Relaxed structures: Pnnm CuSe2(001) on Pmmn Cu3Al(001)

2 cells of CuSe2(001) on 3 of Cu3Al(001), with [100] along [010]; the film is strained by +1.8% and +1.1% in the plane and −1.5% along its normal. The learned potential PET-MAD placed the film on the substrate, for up to three pairs of terminations. DFT then relaxed up to 6 Å on each side of the interface, with the rest of the substrate held and the rest of the film rigid, and the same atoms of each slab alone.

The interface (18 Al, 68 Cu and 28 Se atoms), relaxed in r2SCAN+rVV10:
114
Lattice="0 5.0961 0 -12.5254 0 0 0 0 38.4" pbc="T T F"
Cu -10.436 2.546 6.848
Cu -6.261 2.546 6.848
Cu -2.086 2.546 6.848
Al -10.438 5.094 6.803
Al -6.263 5.094 6.803
Al -2.088 5.094 6.803
Cu -8.35 1.275 7.448
Cu -4.175 1.275 7.448
Cu 0 1.275 7.448
Cu -8.349 3.814 7.449
Cu -4.174 3.814 7.449
Cu 0.001 3.814 7.449
Cu -10.439 1.273 8.995
Cu -6.264 1.273 8.995
Cu -2.089 1.273 8.995
Cu -10.438 3.821 8.994
Cu -6.262 3.821 8.994
Cu -2.087 3.821 8.994
Al -8.351 2.548 9.703
Al -4.176 2.548 9.703
Al -0.001 2.548 9.703
Cu -8.351 5.095 9.68
Cu -4.176 5.095 9.68
Cu 0 5.095 9.68
Al -10.438 0 11.188
Al -6.263 0 11.188
Al -2.088 0 11.188
Cu -10.438 2.546 11.185
Cu -6.263 2.546 11.185
Cu -2.087 2.546 11.185
Cu -8.35 1.27 11.92
Cu -4.175 1.27 11.92
Cu 0 1.27 11.92
Cu -8.35 3.826 11.92
Cu -4.175 3.826 11.92
Cu 0 3.826 11.92
Cu -10.438 1.278 13.37
Cu -6.263 1.278 13.37
Cu -2.088 1.278 13.37
Cu -10.438 3.818 13.37
Cu -6.263 3.818 13.37
Cu -2.088 3.818 13.37
Cu -8.347 0 14.138
Cu -0.005 0.001 14.129
Al -0.009 2.541 14.146
Al -4.17 2.555 14.146
Cu -4.171 5.093 14.122
Al -8.347 2.552 14.151
Al -10.443 0.007 15.579
Al -6.254 0.002 15.595
Cu -10.432 2.533 15.602
Cu -2.09 2.542 15.649
Cu -6.265 2.577 15.635
Al -2.088 5.091 15.6
Cu -4.181 1.278 16.337
Cu -8.338 1.277 16.38
Cu -0.025 1.264 16.378
Cu -12.52 3.81 16.354
Cu -8.351 3.848 16.404
Cu -4.162 3.826 16.37
Cu -10.456 1.252 17.779
Cu -6.274 1.294 17.806
Cu -10.438 3.798 17.769
Cu -2.101 3.816 17.845
Cu -2.086 1.26 17.86
Cu -6.265 3.882 17.901
Cu -12.498 0.004 18.48
Cu -4.205 5.069 18.453
Cu -8.408 0.047 18.615
Al -12.47 2.465 18.584
Al -8.292 2.578 18.559
Al -4.25 2.611 18.558
Se -9.833 1.422 20.098
Se -3.232 1.248 20.208
Se -1.026 3.82 20.208
Se -7.356 3.934 20.397
Cu -5.303 0.046 20.669
Cu -11.675 0.065 20.864
Se -4.456 3.546 22.439
Se -5.97 1.687 22.456
Cu -2.114 2.659 22.53
Cu -8.277 2.752 22.521
Se -10.719 3.575 22.49
Se -12.286 1.741 22.565
Cu -5.205 0.088 24.226
Se -9.05 1.085 24.228
Cu -11.464 0.107 24.264
Se -2.828 1.033 24.273
Se -7.616 4.317 24.306
Se -1.38 4.277 24.277
Se -12.198 1.745 26.118
Se -5.935 1.745 26.118
Cu -8.352 2.668 26.12
Cu -2.089 2.668 26.12
Se -10.769 3.602 26.119
Se -4.507 3.602 26.119
Cu -11.486 0.129 27.95
Cu -5.223 0.129 27.95
Se -9.06 1.052 27.96
Se -2.798 1.052 27.96
Se -7.646 4.29 27.959
Se -1.383 4.29 27.959
Se -12.272 1.797 29.704
Se -6.009 1.797 29.704
Se -10.703 3.55 29.705
Se -4.441 3.55 29.705
Cu -8.357 2.668 29.918
Cu -2.094 2.668 29.918
Cu -11.494 0.123 31.157
Cu -5.231 0.123 31.157
Se -9.171 0.966 31.637
Se -2.908 0.966 31.637
Se -7.548 4.372 31.636
Se -1.285 4.372 31.636

The strained slab of Pnnm CuSe2(001) alone (14 Cu and 28 Se atoms), relaxed in r2SCAN+rVV10:
42
Lattice="0 5.0961 0 -12.5254 0 0 0 0 25.6" pbc="T T F"
Se -9.154 0.977 7.261
Se -2.892 0.977 7.261
Se -7.536 4.37 7.261
Se -1.273 4.37 7.261
Cu -11.477 0.125 7.72
Cu -5.215 0.125 7.72
Cu -8.343 2.672 9.003
Cu -2.08 2.672 9.003
Se -12.243 1.794 9.207
Se -5.981 1.794 9.207
Se -10.705 3.552 9.204
Se -4.442 3.552 9.204
Cu -11.471 0.125 10.941
Cu -5.209 0.125 10.941
Se -9.045 1.058 10.946
Se -2.782 1.058 10.946
Se -7.633 4.285 10.946
Se -1.371 4.285 10.946
Se -12.184 1.745 12.796
Se -5.922 1.745 12.796
Cu -8.338 2.668 12.798
Cu -2.076 2.668 12.798
Se -10.756 3.601 12.798
Se -4.494 3.601 12.798
Cu -11.473 0.129 14.629
Cu -5.21 0.129 14.629
Se -9.047 1.052 14.639
Se -2.785 1.052 14.639
Se -7.632 4.29 14.637
Se -1.37 4.29 14.637
Se -12.259 1.797 16.382
Se -5.996 1.797 16.382
Se -10.69 3.55 16.383
Se -4.428 3.55 16.383
Cu -8.344 2.668 16.597
Cu -2.081 2.668 16.597
Cu -11.481 0.123 17.835
Cu -5.218 0.123 17.835
Se -9.158 0.966 18.315
Se -2.895 0.966 18.315
Se -7.535 4.372 18.314
Se -1.272 4.372 18.314

The interface (18 Al, 68 Cu and 28 Se atoms), relaxed in r2SCAN+rVV10:
114
Lattice="0 5.0961 0 -12.5254 0 0 0 0 38.4" pbc="T T F"
Cu -10.44 1.264 6.852
Cu -6.265 1.264 6.852
Cu -2.089 1.264 6.852
Cu -10.44 3.83 6.851
Cu -6.265 3.83 6.851
Cu -2.09 3.83 6.851
Al -8.351 2.549 7.373
Al -4.176 2.549 7.373
Al -0.001 2.549 7.373
Cu -8.35 5.094 7.453
Cu -4.175 5.094 7.453
Cu 0 5.094 7.453
Al -10.436 0 8.995
Al -6.261 0 8.995
Al -2.086 0 8.995
Cu -10.438 2.547 9.009
Cu -6.263 2.547 9.009
Cu -2.087 2.547 9.009
Cu -8.35 1.281 9.7
Cu -4.175 1.281 9.7
Cu 0 1.281 9.7
Cu -8.351 3.815 9.7
Cu -4.176 3.815 9.7
Cu -0.001 3.815 9.7
Cu -10.438 1.276 11.18
Cu -6.263 1.276 11.18
Cu -2.087 1.276 11.18
Cu -10.438 3.819 11.178
Cu -6.263 3.819 11.178
Cu -2.088 3.819 11.178
Cu -8.35 0 11.909
Cu -4.175 0 11.909
Cu 0 0 11.909
Al -8.35 2.548 11.921
Al -4.175 2.548 11.921
Al 0 2.548 11.921
Al -10.438 0 13.375
Al -6.263 0 13.375
Al -2.088 0 13.375
Cu -10.438 2.548 13.387
Cu -6.263 2.548 13.387
Cu -2.088 2.548 13.387
Cu -8.354 1.26 14.143
Cu -8.357 3.84 14.137
Cu -12.517 1.272 14.158
Cu -4.183 1.261 14.15
Cu -12.519 3.822 14.156
Cu -4.181 3.826 14.151
Cu -10.446 1.284 15.634
Cu -6.264 1.265 15.614
Cu -2.096 1.299 15.572
Cu -10.445 3.834 15.627
Cu -6.271 3.835 15.606
Cu -2.093 3.816 15.576
Al -8.361 2.55 16.284
Cu -8.356 0.015 16.353
Cu 0.001 0.011 16.35
Al -12.513 2.542 16.388
Al -4.189 2.545 16.354
Cu -4.195 5.083 16.385
Al -2.091 0.035 17.753
Cu -6.25 2.557 17.829
Cu -2.089 2.579 17.772
Al -10.461 0.029 17.919
Cu -10.46 2.578 17.878
Al -6.248 5.081 17.942
Cu -8.329 3.866 18.42
Cu -8.316 1.249 18.48
Cu -0.072 3.843 18.523
Cu -4.191 1.254 18.564
Cu -0.104 1.352 18.637
Cu -4.101 3.792 18.631
Se -2.627 2.431 20.058
Se -9.228 2.568 20.145
Se -11.514 0.042 20.273
Se -5.181 5.034 20.383
Cu -7.132 3.672 20.577
Cu -0.815 3.741 20.908
Se -8.104 0.239 22.389
Se -6.599 2.102 22.45
Se -1.869 0.257 22.478
Cu -10.463 1.108 22.494
Cu -4.293 1.07 22.528
Se -0.291 2.066 22.606
Se -9.754 2.749 24.235
Se -3.531 2.731 24.226
Cu -7.387 3.725 24.197
Cu -1.127 3.721 24.257
Se -11.198 4.611 24.266
Se -4.975 4.586 24.304
Se -8.077 0.21 26.102
Se -1.814 0.21 26.102
Cu -10.493 1.133 26.104
Cu -4.231 1.133 26.104
Se -6.648 2.066 26.104
Se -0.386 2.066 26.104
Se -9.787 2.755 27.943
Se -3.525 2.755 27.943
Cu -7.365 3.69 27.935
Cu -1.102 3.69 27.935
Se -11.202 4.613 27.945
Se -4.939 4.613 27.945
Se -8.151 0.262 29.688
Se -1.888 0.262 29.688
Se -6.582 2.015 29.689
Se -0.32 2.015 29.689
Cu -10.499 1.133 29.903
Cu -4.236 1.133 29.903
Cu -7.373 3.684 31.142
Cu -1.111 3.684 31.142
Se -9.69 2.837 31.62
Se -3.427 2.837 31.62
Se -11.313 4.527 31.621
Se -5.05 4.527 31.621
